Relaxed crystal structures

LaAu (Pnma), relaxed in r2SCAN:
{"group": "Pnma", "cell": {"a": 7.648, "b": 4.871, "c": 5.929}, "sites": [["La", "4c", 0.1872, 0.25, 0.1456], ["Au", "4c", 0.0406, 0.25, 0.6506]]}

PtAu (R3m), relaxed in r2SCAN:
{"group": "R3m", "cell": {"a": 2.82, "c": 42.759}, "sites": [["Pt", "3a", 0, 0, 0], ["Pt", "3a", 0, 0, 0.7196], ["Pt", "3a", 0, 0, 0.4392], ["Au", "3a", 0, 0, 0.1615], ["Au", "3a", 0, 0, 0.5532], ["Au", "3a", 0, 0, 0.278]]}

PtAu (P4/mmm), relaxed in r2SCAN:
{"group": "P4/mmm", "cell": {"a": 2.839, "c": 12.207}, "sites": [["Pt", "1a", 0, 0, 0], ["Pt", "2h", 0.5, 0.5, 0.1559], ["Au", "2g", 0, 0, 0.3241], ["Au", "1d", 0.5, 0.5, 0.5]]}

PtAu (P3m1), relaxed in r2SCAN:
{"group": "P3m1", "cell": {"a": 2.833, "c": 18.843}, "sites": [["Pt", "1a", 0, 0, 0], ["Pt", "1c", "2/3", "1/3", 0.119], ["Pt", "1b", "1/3", "2/3", 0.2372], ["Pt", "1a", 0, 0, 0.3562], ["Au", "1c", "2/3", "1/3", 0.4819], ["Au", "1a", 0, 0, 0.6132], ["Au", "1c", "2/3", "1/3", 0.7447], ["Au", "1b", "1/3", "2/3", 0.8749]]}

TiAu (Pmma), relaxed in r2SCAN:
{"group": "Pmma", "cell": {"a": 4.604, "b": 2.975, "c": 4.924}, "sites": [["Ti", "2e", 0.25, 0, 0.3194], ["Au", "2f", 0.25, 0.5, 0.8238]]}

PtAu (P63mc), relaxed in r2SCAN:
{"group": "P6_3mc", "cell": {"a": 2.824, "c": 18.932}, "sites": [["Au", "2b", "1/3", "2/3", 0], ["Au", "2b", "1/3", "2/3", 0.6296], ["Pt", "2a", 0, 0, 0.2542], ["Pt", "2b", "1/3", "2/3", 0.3747]]}

PtAu (R3m), relaxed in r2SCAN:
{"group": "R3m", "cell": {"a": 2.835, "c": 84.753}, "sites": [["Pt", "3a", 0, 0, 0], ["Pt", "3a", 0, 0, 0.6932], ["Pt", "3a", 0, 0, 0.3861], ["Pt", "3a", 0, 0, 0.0789], ["Pt", "3a", 0, 0, 0.7718], ["Pt", "3a", 0, 0, 0.465], ["Au", "3a", 0, 0, 0.1595], ["Au", "3a", 0, 0, 0.522], ["Au", "3a", 0, 0, 0.218], ["Au", "3a", 0, 0, 0.914], ["Au", "3a", 0, 0, 0.6099], ["Au", "3a", 0, 0, 0.3056]]}
